Relaxed point defects in GeTiTe6 (C2/m)

Each is one defect in a periodic cell, named by the atoms that it adds and removes. Nearby atoms may have rearranged, and its site needn't be the most stable one. Unless it was free, the lattice is the bulk crystal's, which may come from another functional.

One Ge vacancy (Ge9Te60Ti10), relaxed in r2SCAN+rVV10:
79
Lattice="-7.1447 9.7893 -0.1577 -7.1447 -9.7893 -0.1577 -19.2176 0 16.6111" pbc="T T T"
Te -12.116 -1.958 0.05
Te -12.116 1.958 0.05
Te -4.954 -3.963 0.174
Te -4.936 0 0.188
Te -4.954 3.963 0.174
Te -13.547 0 1.639
Te -13.541 -3.901 1.682
Te -13.541 3.901 1.682
Te -6.34 -1.965 1.831
Te -6.34 1.965 1.831
Te -17.722 0 2.713
Te -10.578 -5.856 2.897
Te -10.601 -1.955 2.883
Te -10.601 1.955 2.883
Te -10.578 5.856 2.897
Te -14.291 -5.891 3.995
Te -14.301 -1.937 4.027
Te -14.301 1.937 4.027
Te -14.291 5.891 3.995
Ti -12.202 0 4.118
Te -7.134 0 4.137
Ti -12.154 -7.831 4.173
Ti -12.196 -3.909 4.179
Ti -12.196 3.909 4.179
Ti -12.154 7.831 4.173
Te -17.809 -3.942 5.525
Te -17.791 0 5.514
Te -17.809 3.942 5.525
Te -10.779 -1.888 5.697
Te -10.779 1.888 5.697
Ge -20.3 -1.974 6.473
Ge -20.3 1.974 6.473
Ge -13.206 -3.823 6.636
Ge -13.206 3.823 6.636
Te -21.932 0 7.393
Te -14.79 -5.872 7.548
Te -14.724 -1.858 7.545
Te -14.724 1.858 7.545
Te -14.79 5.872 7.548
Te -18.745 -5.893 8.71
Te -18.725 -1.966 8.719
Te -18.725 1.966 8.719
Te -18.745 5.893 8.71
Te -11.49 0 9.417
Ge -20.37 -3.933 9.631
Ge -20.361 0 9.643
Ge -20.37 3.933 9.631
Ge -13.312 -1.978 9.769
Ge -13.312 1.978 9.769
Te -22.82 -1.964 10.618
Te -22.82 1.964 10.618
Te -15.729 -3.912 10.778
Te -15.72 0 10.789
Te -15.729 3.912 10.778
Te -26.349 0 11.979
Ti -21.343 -7.804 12.116
Ti -21.328 -3.922 12.112
Ti -21.315 0 12.131
Ti -21.328 3.922 12.112
Ti -21.343 7.804 12.116
Te -19.216 -5.883 12.28
Te -19.2 -1.965 12.281
Te -19.2 1.965 12.281
Te -19.216 5.883 12.28
Te -30.011 0 13.283
Te -22.925 -5.851 13.412
Te -22.889 -1.96 13.432
Te -22.889 1.96 13.432
Te -22.925 5.851 13.412
Te -27.093 -1.983 14.492
Te -27.093 1.983 14.492
Te -19.949 -3.907 14.586
Te -19.966 0 14.64
Te -19.949 3.907 14.586
Te -28.517 -3.917 16.092
Te -28.504 0 16.117
Te -28.517 3.917 16.092
Te -21.381 -1.977 16.241
Te -21.381 1.977 16.241
